Relaxed structures from a DFT study of Se on Al's site at the intrinsic stacking fault on (111) in Al (Fm-3m)

They can include metastable forms, forms that only their symmetry keeps from distorting, and reference structures, such as a clean host or a free molecule. Many lattices were held, and may come from another functional. Learned potentials proposed many of the starting structures, and made any amorphous part.

A periodic cell with the fault and a point defect at one site (131 Al and 1 Se atoms), relaxed in r2SCAN:
132
Lattice="8.4618 -4.8854 0 0 9.7708 0 0 0 25.3872" pbc="T T T"
Al 5.64 -3.256 2.277
Al 1.41 -0.815 2.276
Al 4.233 -0.815 2.277
Al 7.05 -0.813 2.277
Al -0.001 1.629 2.276
Al 2.821 1.629 2.276
Al 5.642 1.629 2.277
Al 1.41 4.074 2.277
Al 4.232 4.072 2.277
Al 7.049 4.07 2.277
Al 0 6.513 2.277
Al 2.821 6.513 2.277
Al 7.049 -4.07 4.577
Al 5.636 -1.625 4.576
Al 8.46 -1.627 4.577
Al 1.41 0.814 4.572
Al 4.234 0.815 4.577
Al 7.051 0.814 4.584
Al 2.823 3.259 4.577
Al 5.646 3.26 4.576
Al 1.41 5.694 4.576
Al 4.231 5.7 4.584
Al 0 8.14 4.577
Al 2.821 8.14 4.577
Al 4.222 -2.438 6.893
Al 7.038 -2.435 6.879
Al 0.002 0.001 6.874
Al 2.819 0.001 6.874
Al 5.633 0.005 6.893
Al 1.41 2.44 6.874
Al 7.06 2.448 6.893
Al 4.245 2.451 6.879
Al 0 4.876 6.893
Al 2.821 4.876 6.893
Al 5.65 4.89 6.893
Al 1.41 7.312 6.879
Al 8.418 -3.232 9.14
Al 2.864 1.654 9.14
Al 1.41 8.906 9.14
Al 5.62 -3.24 9.19
Al 4.209 -0.801 9.202
Al 7.026 -0.804 9.19
Al 5.663 1.646 9.19
Al 1.41 4.045 9.202
Al 4.257 4.081 9.19
Al 7.074 4.084 9.202
Al 0.004 6.487 9.19
Al 2.816 6.487 9.19
Se 1.41 0.814 11.409
Al 5.621 -1.617 11.512
Al 8.417 -1.598 11.51
Al 4.279 0.838 11.51
Al 7.051 0.814 11.507
Al 8.458 3.203 11.51
Al 2.865 3.287 11.51
Al 5.661 3.269 11.512
Al 1.41 5.676 11.512
Al 4.231 5.7 11.507
Al 7.003 5.723 11.51
Al 2.825 8.089 11.51
Al 5.621 -3.239 13.846
Al 4.205 -0.799 13.822
Al 7.026 -0.805 13.846
Al 5.662 1.646 13.846
Al 1.41 4.042 13.822
Al 4.257 4.08 13.846
Al 7.077 4.086 13.822
Al 0.005 6.487 13.846
Al 2.816 6.487 13.846
Al 8.439 -3.244 13.862
Al 2.843 1.641 13.862
Al 1.41 8.931 13.862
Al 1.41 0.814 16.149
Al 5.635 -1.625 16.155
Al 8.459 -1.624 16.153
Al 4.236 0.814 16.153
Al 7.051 0.814 16.158
Al 2.823 3.261 16.153
Al 5.647 3.26 16.155
Al 8.459 3.253 16.153
Al 1.41 5.693 16.155
Al 4.231 5.7 16.158
Al 7.046 5.7 16.153
Al 2.823 8.138 16.153
Al 7.051 -2.442 18.449
Al 4.232 2.443 18.449
Al 1.41 7.327 18.449
Al 4.233 -2.443 18.456
Al 2.822 -0.001 18.454
Al 5.643 -0.001 18.456
Al 1.41 2.444 18.454
Al 7.05 2.442 18.456
Al 0 4.887 18.456
Al 2.82 4.887 18.456
Al 5.64 4.884 18.456
Al 8.461 4.885 18.454
Al 1.41 -0.815 20.758
Al 4.233 -0.816 20.758
Al 7.051 -0.813 20.759
Al -0.001 1.629 20.758
Al 2.821 1.629 20.758
Al 5.643 1.628 20.759
Al 8.461 1.627 20.759
Al 1.41 4.074 20.758
Al 4.232 4.073 20.759
Al 7.049 4.07 20.758
Al 2.822 6.512 20.759
Al 5.639 6.514 20.759
Al 7.052 -4.072 23.06
Al 2.821 -1.628 23.06
Al 5.641 -1.628 23.061
Al 1.41 0.814 23.056
Al 4.231 0.814 23.06
Al 7.051 0.814 23.061
Al 0.001 3.257 23.06
Al 2.82 3.257 23.06
Al 5.641 3.257 23.061
Al 1.41 5.699 23.061
Al 4.231 5.7 23.061
Al -0.001 8.143 23.06
Al 4.232 -2.444 25.362
Al 7.05 -2.442 25.361
Al 2.821 -0.001 25.361
Al 5.643 -0.001 25.362
Al 1.41 2.444 25.361
Al 4.233 2.444 25.361
Al 7.05 2.442 25.362
Al 0 4.887 25.362
Al 2.821 4.887 25.362
Al 5.64 4.885 25.362
Al 8.461 4.885 25.361
Al 1.41 7.326 25.361

A periodic cell with the fault and a point defect at one site (131 Al and 1 Se atoms), relaxed in r2SCAN:
132
Lattice="8.4618 -4.8854 0 0 9.7708 0 0 0 25.3872" pbc="T T T"
Al 4.233 -0.819 2.27
Al 7.051 -0.817 2.27
Al -0.001 1.625 2.269
Al 2.821 1.625 2.269
Al 5.642 1.625 2.27
Al 1.41 4.071 2.27
Al 4.231 4.068 2.27
Al 7.049 4.066 2.27
Al 0 6.51 2.27
Al 2.82 6.51 2.27
Al 5.64 6.511 2.27
Al 1.41 8.953 2.269
Al 5.636 -1.629 4.569
Al 8.46 -1.63 4.571
Al 1.41 0.811 4.568
Al 4.233 0.812 4.571
Al 7.051 0.811 4.576
Al 2.822 3.255 4.571
Al 5.646 3.257 4.569
Al 1.41 5.691 4.569
Al 4.231 5.696 4.576
Al 7.05 5.697 4.57
Al 0 8.137 4.57
Al 2.821 8.137 4.571
Al 7.036 -2.437 6.871
Al 0.003 -0.001 6.871
Al 2.818 -0.001 6.871
Al 5.633 0.002 6.886
Al 1.411 2.436 6.871
Al 4.246 2.448 6.872
Al 7.061 2.444 6.885
Al 0 4.872 6.885
Al 2.821 4.872 6.886
Al 5.65 4.888 6.885
Al 1.411 7.307 6.871
Al 4.222 7.33 6.885
Al 8.412 -3.231 9.132
Al 2.872 1.655 9.134
Al 1.411 8.896 9.132
Al 5.62 -3.243 9.183
Al 4.211 -0.805 9.194
Al 7.026 -0.807 9.182
Al 5.664 1.642 9.182
Al 1.411 4.044 9.194
Al 4.257 4.079 9.182
Al 7.071 4.079 9.192
Al 0.004 6.483 9.183
Al 2.817 6.484 9.182
Se 1.389 0.799 11.348
Al 5.623 -1.621 11.506
Al 8.418 -1.598 11.504
Al 4.277 0.834 11.504
Al 7.05 0.81 11.501
Al 8.455 3.197 11.504
Al 2.864 3.282 11.504
Al 5.661 3.265 11.506
Al 1.411 5.675 11.506
Al 4.229 5.695 11.501
Al 6.999 5.719 11.504
Al 2.828 8.085 11.504
Al 5.62 -3.242 13.839
Al 4.205 -0.803 13.814
Al 7.025 -0.809 13.84
Al 2.842 1.637 13.849
Al 5.662 1.643 13.84
Al 1.41 4.038 13.814
Al 4.257 4.077 13.84
Al 7.076 4.082 13.815
Al 0.005 6.483 13.839
Al 2.815 6.484 13.84
Al 8.441 -3.248 13.85
Al 1.41 8.93 13.85
Al 5.635 -1.629 16.149
Al 8.459 -1.629 16.144
Al 1.409 0.81 16.143
Al 4.234 0.811 16.143
Al 8.459 3.25 16.144
Al 2.822 3.256 16.143
Al 5.647 3.257 16.149
Al 1.41 5.689 16.149
Al 7.047 5.696 16.144
Al 2.822 8.135 16.144
Al 7.051 0.81 16.151
Al 4.23 5.696 16.151
Al 7.051 -2.446 18.441
Al 2.821 -0.004 18.447
Al 5.642 -0.005 18.449
Al 1.41 2.441 18.447
Al 4.23 2.439 18.441
Al 7.049 2.438 18.45
Al 0 4.884 18.449
Al 2.82 4.884 18.449
Al 5.639 4.88 18.45
Al 8.46 4.881 18.447
Al 1.41 7.324 18.441
Al 4.232 7.324 18.449
Al 8.46 -3.26 20.751
Al 4.233 -0.819 20.751
Al 7.05 -0.816 20.752
Al 2.82 1.625 20.751
Al 5.642 1.625 20.752
Al 8.46 1.623 20.752
Al 1.41 4.07 20.751
Al 4.231 4.069 20.752
Al 7.048 4.066 20.751
Al 2.821 6.508 20.752
Al 5.638 6.51 20.752
Al 1.41 8.952 20.751
Al 5.641 -1.632 23.054
Al 1.41 0.811 23.05
Al 4.23 0.81 23.054
Al 7.051 0.811 23.054
Al 0 3.254 23.054
Al 2.819 3.254 23.054
Al 5.641 3.253 23.054
Al 8.461 3.254 23.054
Al 1.41 5.696 23.054
Al 4.23 5.696 23.054
Al 7.051 5.695 23.054
Al 2.821 8.139 23.054
Al 7.049 -2.445 25.354
Al 2.821 -0.004 25.355
Al 5.642 -0.004 25.355
Al 1.41 2.44 25.355
Al 4.232 2.44 25.354
Al 7.05 2.438 25.355
Al -0.001 4.883 25.355
Al 2.82 4.883 25.355
Al 5.639 4.881 25.355
Al 8.46 4.881 25.355
Al 1.41 7.323 25.354
Al 4.232 7.324 25.355

A periodic cell with the fault and a point defect at one site (131 Al and 1 Se atoms), relaxed in r2SCAN:
132
Lattice="8.4618 -4.8854 0 0 9.7708 0 0 0 25.3872" pbc="T T T"
Al 5.643 -3.256 2.279
Al 8.461 -3.256 2.272
Al 4.234 -0.815 2.273
Al 7.048 -0.81 2.271
Al 2.822 1.63 2.271
Al 5.645 1.63 2.273
Al 1.411 4.075 2.273
Al 4.234 4.075 2.273
Al 7.058 4.075 2.271
Al 0.001 6.515 2.279
Al 2.822 6.509 2.271
Al 1.41 8.956 2.272
Al 7.059 -4.066 4.585
Al 5.635 -1.624 4.585
Al 8.449 -1.62 4.572
Al 1.414 0.817 4.569
Al 4.229 0.817 4.569
Al 7.045 0.819 4.585
Al 2.822 3.255 4.569
Al 5.655 3.265 4.572
Al 1.411 5.692 4.585
Al 4.232 5.692 4.585
Al 0.008 8.147 4.585
Al 2.822 8.127 4.571
Al 2.821 -0.051 6.831
Al 1.366 2.469 6.832
Al 4.275 2.469 6.834
Al 7.037 -2.431 6.892
Al 0.016 0.01 6.899
Al 5.625 0.01 6.899
Al 8.445 0.007 6.892
Al 7.066 2.455 6.892
Al 2.82 4.867 6.899
Al 5.658 4.893 6.892
Al 1.413 7.311 6.892
Al 4.228 7.311 6.892
Se 2.811 1.617 9.035
Al 8.412 -3.262 9.197
Al 4.26 -0.853 9.197
Al 7.053 -0.815 9.197
Al 5.686 1.623 9.196
Al 8.459 1.628 9.192
Al 1.391 4.117 9.197
Al 4.246 4.115 9.197
Al 7.047 4.071 9.198
Al 2.819 6.519 9.197
Al 5.639 6.513 9.192
Al 1.377 8.917 9.197
Al 2.817 -1.601 11.495
Al 5.657 -1.635 11.515
Al 1.39 0.807 11.536
Al 4.243 0.807 11.534
Al 7.064 0.802 11.515
Al 0.019 3.245 11.495
Al 5.614 3.245 11.494
Al 2.816 3.277 11.533
Al 8.438 3.251 11.515
Al 1.41 5.723 11.515
Al 4.224 5.722 11.515
Al 7.032 5.688 11.515
Al 5.637 -3.255 13.839
Al 8.454 -3.255 13.835
Al 4.229 -0.815 13.834
Al 7.055 -0.816 13.838
Al 2.817 1.631 13.841
Al 5.641 1.631 13.834
Al 8.458 1.631 13.839
Al 1.405 4.077 13.834
Al 4.228 4.077 13.834
Al 7.04 4.069 13.838
Al 2.817 6.525 13.838
Al 1.404 8.956 13.835
Al 2.818 -1.625 16.148
Al 8.459 -1.626 16.148
Al 5.638 3.26 16.147
Al 5.64 -1.627 16.151
Al 1.405 0.816 16.153
Al 4.23 0.816 16.152
Al 7.05 0.816 16.151
Al 2.817 3.262 16.152
Al 8.456 3.259 16.151
Al 1.407 5.705 16.151
Al 4.228 5.705 16.151
Al 7.046 5.701 16.151
Al 4.23 -2.442 18.449
Al 7.047 -2.44 18.449
Al 2.819 0.002 18.45
Al 5.642 0.001 18.448
Al 8.458 0.005 18.449
Al 1.408 2.446 18.449
Al 4.229 2.446 18.449
Al 7.052 2.446 18.449
Al 2.819 4.891 18.448
Al 5.641 4.89 18.449
Al 8.457 4.887 18.448
Al 1.407 7.329 18.449
Al 5.64 -3.254 20.756
Al 1.409 -0.811 20.756
Al 4.231 -0.811 20.756
Al 7.051 -0.812 20.755
Al -0.001 1.631 20.756
Al 2.82 1.631 20.752
Al 5.64 1.631 20.756
Al 1.41 4.074 20.756
Al 4.229 4.074 20.756
Al 7.05 4.074 20.755
Al -0.001 6.517 20.756
Al 2.82 6.517 20.755
Al 7.05 -4.07 23.056
Al 2.821 -1.627 23.055
Al 5.643 -1.627 23.056
Al 1.41 0.816 23.054
Al 4.232 0.816 23.054
Al 7.054 0.816 23.056
Al -0.001 3.26 23.055
Al 2.821 3.26 23.054
Al 5.642 3.26 23.055
Al 8.461 3.258 23.056
Al 1.41 5.704 23.056
Al 4.231 5.704 23.056
Al 8.461 -4.885 25.357
Al 4.233 -2.441 25.36
Al 7.053 -2.441 25.36
Al 2.822 0.001 25.357
Al 5.645 0 25.357
Al 1.411 2.445 25.357
Al 4.233 2.445 25.357
Al 7.053 2.444 25.36
Al 0.002 4.888 25.36
Al 2.822 4.89 25.357
Al 5.642 4.888 25.36
Al 1.411 7.33 25.36

A periodic cell with the fault and a point defect at one site (131 Al and 1 Se atoms), relaxed in r2SCAN:
132
Lattice="8.4618 -4.8854 0 0 9.7708 0 0 0 25.3872" pbc="T T T"
Al 4.23 -0.819 2.278
Al 7.058 -0.824 2.278
Al 0.004 1.622 2.257
Al 2.828 1.626 2.278
Al 5.648 1.628 2.278
Al 1.412 4.061 2.278
Al 4.24 4.067 2.278
Al 7.057 4.067 2.257
Al 0.004 6.504 2.278
Al 2.822 6.513 2.278
Al 5.641 6.511 2.278
Al 1.413 8.952 2.257
Al 1.435 0.821 4.543
Al 7.034 5.707 4.544
Al 0.004 8.113 4.542
Al 5.628 -1.626 4.579
Al 4.249 0.821 4.579
Al 7.058 0.791 4.579
Al 0.004 3.227 4.594
Al 2.841 3.259 4.579
Al 5.667 3.264 4.594
Al 1.411 5.676 4.579
Al 4.22 5.706 4.579
Al 2.803 8.15 4.594
Al 7.028 -2.41 6.887
Al 2.871 0 6.886
Al 5.645 -0.005 6.886
Al 4.238 2.44 6.888
Al 7.035 2.395 6.887
Al 1.441 2.476 6.887
Al 0.003 4.877 6.888
Al 2.824 4.88 6.886
Al 5.598 4.886 6.886
Al 1.433 7.28 6.886
Al 4.231 7.325 6.888
Se 0.006 9.761 7.001
Al 4.251 -0.831 9.189
Al 7.057 -0.798 9.189
Al 2.806 1.614 9.183
Al 5.625 1.616 9.189
Al 0.003 1.673 9.243
Al 7.012 4.042 9.244
Al 1.411 4.087 9.189
Al 4.217 4.054 9.189
Al 0.003 6.53 9.183
Al 2.843 6.501 9.189
Al 5.662 6.499 9.183
Al 1.456 8.927 9.245
Al 5.649 -1.636 11.5
Al 1.412 0.81 11.523
Al 4.228 0.807 11.5
Al 7.055 0.816 11.5
Al 2.818 3.249 11.5
Al 5.631 3.245 11.51
Al 0.003 3.267 11.51
Al 1.413 5.701 11.5
Al 4.239 5.693 11.5
Al 7.055 5.695 11.523
Al 0.003 8.139 11.523
Al 2.836 8.13 11.511
Al 4.237 -0.817 13.831
Al 7.052 -0.817 13.831
Al 0.003 1.626 13.844
Al 2.826 1.626 13.833
Al 5.644 1.621 13.831
Al 1.416 4.069 13.831
Al 4.231 4.068 13.831
Al 7.052 4.066 13.844
Al 0.003 6.506 13.833
Al 2.824 6.506 13.831
Al 5.641 6.511 13.833
Al 1.415 8.951 13.844
Al 5.643 -1.63 16.146
Al 1.415 0.811 16.149
Al 4.236 0.809 16.146
Al 7.053 0.808 16.146
Al 0.003 3.256 16.146
Al 2.824 3.255 16.146
Al 5.641 3.251 16.145
Al 1.415 5.693 16.146
Al 4.231 5.695 16.146
Al 7.053 5.696 16.149
Al 0.003 8.136 16.149
Al 2.827 8.136 16.145
Al 7.055 -2.447 18.445
Al 2.824 -0.006 18.445
Al 5.644 -0.005 18.448
Al 1.413 2.439 18.445
Al 4.234 2.438 18.446
Al 7.054 2.438 18.445
Al 0.003 4.881 18.446
Al 2.824 4.881 18.448
Al 5.644 4.88 18.445
Al 1.414 7.324 18.445
Al 4.234 7.323 18.446
Al 0.003 9.766 18.443
Al 0.004 1.625 20.749
Al 2.826 1.624 20.75
Al 7.054 4.065 20.749
Al 0.004 6.507 20.75
Al 5.644 6.51 20.75
Al 1.416 8.951 20.75
Al 4.236 -0.82 20.751
Al 7.055 -0.817 20.751
Al 5.643 1.623 20.751
Al 1.414 4.068 20.751
Al 4.233 4.065 20.751
Al 2.826 6.508 20.751
Al 5.645 -1.632 23.051
Al 1.415 0.809 23.052
Al 4.236 0.808 23.052
Al 7.054 0.808 23.051
Al 0.004 3.254 23.054
Al 2.825 3.253 23.052
Al 5.643 3.25 23.054
Al 1.415 5.694 23.051
Al 4.234 5.694 23.051
Al 7.055 5.695 23.052
Al 0.004 8.137 23.052
Al 2.827 8.136 23.054
Al 0.004 9.766 25.347
Al 7.052 -2.446 25.354
Al 2.828 -0.003 25.354
Al 5.645 -0.005 25.363
Al 1.417 2.439 25.355
Al 4.238 2.439 25.353
Al 7.056 2.434 25.354
Al 0.004 4.877 25.353
Al 2.825 4.88 25.363
Al 5.642 4.882 25.354
Al 1.414 7.319 25.354
Al 4.232 7.325 25.353

A periodic cell with the fault and a point defect at one site (131 Al and 1 Se atoms), relaxed in r2SCAN:
132
Lattice="8.4618 -4.8854 0 0 9.7708 0 0 0 25.3872" pbc="T T T"
Al 8.414 -3.261 2.279
Al 4.255 -0.859 2.279
Al 7.051 -0.818 2.279
Se 2.818 1.612 2.254
Al 5.686 1.624 2.279
Al 8.461 1.624 2.279
Al 1.388 4.107 2.28
Al 4.25 4.107 2.28
Al 7.049 4.067 2.279
Al 2.819 6.512 2.279
Al 5.64 6.509 2.279
Al 1.383 8.913 2.279
Al 2.819 -1.608 4.574
Al 5.657 -1.637 4.585
Al 1.383 0.797 4.625
Al 4.255 0.796 4.625
Al 7.064 0.8 4.585
Al 0.018 3.243 4.573
Al 5.619 3.243 4.573
Al 8.443 3.248 4.585
Al 2.819 3.285 4.624
Al 1.411 5.716 4.585
Al 4.227 5.715 4.585
Al 7.036 5.686 4.585
Al 4.228 -2.44 6.891
Al 7.054 -2.446 6.891
Al 2.819 0 6.909
Al 5.645 -0.005 6.892
Al 1.41 2.44 6.909
Al 4.227 2.44 6.909
Al 7.045 2.439 6.891
Al 0.001 4.88 6.89
Al 2.819 4.89 6.892
Al 5.636 4.88 6.891
Al 8.454 4.88 6.892
Al 1.41 7.33 6.891
Al 8.456 -3.26 9.197
Al 4.232 -0.819 9.197
Al 7.053 -0.819 9.199
Al 2.819 1.626 9.204
Al 5.643 1.625 9.197
Al 8.46 1.626 9.191
Al 1.408 4.073 9.197
Al 4.23 4.073 9.197
Al 7.046 4.067 9.199
Al 2.819 6.516 9.199
Al 5.639 6.512 9.191
Al 1.406 8.952 9.197
Al 5.642 -1.632 11.509
Al 8.457 -1.629 11.506
Al 1.408 0.811 11.508
Al 4.23 0.811 11.508
Al 7.052 0.81 11.509
Al 2.819 3.256 11.508
Al 5.642 3.256 11.506
Al 8.458 3.253 11.509
Al 1.408 5.7 11.509
Al 4.229 5.7 11.509
Al 7.047 5.696 11.509
Al 2.819 8.137 11.506
Al 8.46 -3.26 13.833
Al 4.229 -0.817 13.833
Al 7.05 -0.817 13.832
Al 2.819 1.625 13.829
Al 5.639 1.626 13.833
Al 8.46 1.625 13.833
Al 1.409 4.068 13.833
Al 4.229 4.068 13.833
Al 7.05 4.068 13.832
Al 2.819 6.51 13.832
Al 5.639 6.511 13.833
Al 1.409 8.954 13.833
Al 5.641 -1.634 16.143
Al 8.459 -1.631 16.142
Al 1.408 0.81 16.141
Al 4.23 0.81 16.141
Al 7.052 0.81 16.143
Al 2.819 3.254 16.141
Al 5.641 3.254 16.142
Al 8.459 3.252 16.143
Al 1.408 5.698 16.143
Al 4.23 5.698 16.143
Al 7.048 5.696 16.143
Al 2.819 8.138 16.142
Al 7.049 -2.447 18.441
Al 2.819 -0.005 18.44
Al 5.642 -0.005 18.442
Al 8.46 -0.003 18.441
Al 1.408 2.44 18.44
Al 4.231 2.44 18.44
Al 7.051 2.439 18.441
Al 2.819 4.884 18.442
Al 5.64 4.883 18.441
Al 8.458 4.88 18.442
Al 1.408 7.324 18.441
Al 4.23 7.324 18.441
Al 8.457 -3.259 20.745
Al 4.229 -0.821 20.745
Al 7.047 -0.816 20.743
Al 2.819 1.625 20.741
Al 5.643 1.626 20.746
Al 1.406 4.069 20.746
Al 4.233 4.069 20.746
Al 7.053 4.069 20.743
Al 2.819 6.506 20.743
Al 1.409 8.949 20.745
Al 8.46 1.624 20.753
Al 5.64 6.51 20.753
Al 1.411 0.812 23.038
Al 4.227 0.812 23.038
Al 2.819 3.25 23.038
Al 7.056 -4.073 23.055
Al 5.635 -1.628 23.055
Al 8.453 -1.628 23.052
Al 7.044 0.812 23.055
Al 5.648 3.258 23.052
Al 1.41 5.69 23.055
Al 4.228 5.69 23.055
Al 0.003 8.143 23.055
Al 2.819 8.129 23.051
Al 2.819 -0.038 25.315
Al 1.379 2.456 25.318
Al 4.26 2.457 25.318
Al 7.035 -2.435 25.358
Al 0.018 0.007 25.369
Al 5.62 0.007 25.369
Al 8.443 0.003 25.358
Al 7.065 2.45 25.358
Al 2.819 4.859 25.37
Al 5.657 4.889 25.358
Al 1.412 7.307 25.358
Al 4.227 7.306 25.358

A periodic cell with the fault and a point defect at one site (131 Al and 1 Se atoms), relaxed in r2SCAN:
132
Lattice="8.4618 -4.8854 0 0 9.7708 0 0 0 25.3872" pbc="T T T"
Al 5.659 -3.267 2.269
Al 8.459 -3.223 2.319
Al 1.436 -0.829 2.323
Al 4.242 -0.824 2.282
Al 7.051 -0.795 2.282
Al 2.798 1.618 2.27
Al 5.621 1.623 2.282
Al 8.459 1.653 2.271
Al 1.405 4.091 2.282
Al 4.213 4.062 2.282
Al 7.02 4.056 2.321
Al 2.834 6.509 2.282
Al 7.051 -4.071 4.6
Al 2.825 -1.631 4.586
Al 5.643 -1.632 4.582
Al 8.46 -1.621 4.584
Al 1.406 0.814 4.6
Al 4.223 0.813 4.582
Al 7.05 0.821 4.582
Al 2.814 3.254 4.582
Al 5.633 3.254 4.585
Al 8.459 3.26 4.601
Al 1.407 5.706 4.583
Al 4.234 5.699 4.582
Al 8.46 -4.885 6.902
Al 4.233 -2.444 6.899
Al 7.05 -2.439 6.896
Al 2.821 -0.001 6.896
Al 5.639 0.001 6.889
Al 8.46 0.005 6.898
Al 1.408 2.446 6.896
Al 4.225 2.441 6.899
Al 7.047 2.442 6.896
Al 2.819 4.886 6.889
Al 5.637 4.885 6.896
Al 1.411 7.328 6.896
Al 5.638 -3.255 9.193
Al 8.46 -3.255 9.195
Al 1.41 -0.814 9.195
Al 4.23 -0.814 9.194
Al 7.05 -0.812 9.194
Al 2.82 1.63 9.193
Al 5.639 1.629 9.194
Al 8.46 1.628 9.193
Al 1.409 4.073 9.194
Al 4.228 4.072 9.194
Al 7.049 4.072 9.195
Al 2.82 6.514 9.194
Al 7.049 -4.069 11.507
Al 2.819 -1.627 11.506
Al 5.638 -1.626 11.506
Al 8.46 -1.627 11.506
Al 1.409 0.816 11.507
Al 4.231 0.816 11.506
Al 7.049 0.814 11.506
Al 2.82 3.26 11.506
Al 5.639 3.258 11.506
Al 8.46 3.258 11.507
Al 1.409 5.7 11.506
Al 4.228 5.702 11.506
Al 5.639 -3.255 13.827
Al 8.46 -3.254 13.826
Al 1.409 -0.812 13.827
Al 4.23 -0.813 13.828
Al 7.049 -0.811 13.828
Al 2.819 1.63 13.827
Al 5.638 1.63 13.828
Al 8.46 1.63 13.827
Al 1.408 4.075 13.828
Al 4.227 4.073 13.828
Al 7.049 4.073 13.826
Al 2.82 6.515 13.828
Al 7.048 -4.068 16.139
Al 2.819 -1.626 16.141
Al 5.638 -1.625 16.14
Al 8.459 -1.624 16.141
Al 1.409 0.818 16.139
Al 4.229 0.818 16.14
Al 7.049 0.816 16.14
Al 2.819 3.26 16.14
Al 5.637 3.259 16.141
Al 8.459 3.259 16.139
Al 1.408 5.701 16.14
Al 4.227 5.703 16.14
Al 8.459 -4.881 18.431
Al 4.224 -2.437 18.435
Al 7.046 -2.438 18.438
Al 2.82 0.005 18.437
Al 5.638 0.004 18.444
Al 8.459 0 18.435
Al 1.41 2.448 18.438
Al 4.232 2.449 18.435
Al 7.049 2.444 18.438
Al 2.818 4.889 18.444
Al 5.636 4.891 18.438
Al 1.407 7.329 18.437
Al 8.458 -3.255 20.733
Al 5.632 -3.249 20.749
Al 1.405 -0.808 20.733
Al 2.824 1.637 20.748
Al 8.458 1.626 20.748
Al 7.05 4.077 20.733
Al 4.221 -0.808 20.751
Al 7.049 -0.816 20.751
Al 5.643 1.637 20.751
Al 1.406 4.07 20.751
Al 4.233 4.077 20.751
Al 2.812 6.522 20.751
Al 7.019 -4.05 23.014
Al 1.435 0.835 23.012
Al 8.458 3.229 23.012
Al 2.797 -1.613 23.063
Al 5.62 -1.616 23.051
Al 8.458 -1.647 23.063
Al 4.242 0.83 23.051
Al 7.05 0.801 23.052
Al 2.833 3.268 23.051
Al 5.658 3.273 23.063
Al 1.404 5.686 23.052
Al 4.212 5.715 23.051
Al 4.226 -2.439 25.36
Al 7.026 -2.404 25.36
Al 2.863 0.004 25.36
Al 5.639 0.002 25.36
Al 8.458 0.003 25.36
Al 4.227 2.446 25.36
Al 7.024 2.407 25.361
Al 1.428 2.484 25.36
Al 2.818 4.888 25.36
Al 5.594 4.889 25.359
Al 1.429 7.29 25.36
Se 0.008 9.763 25.361
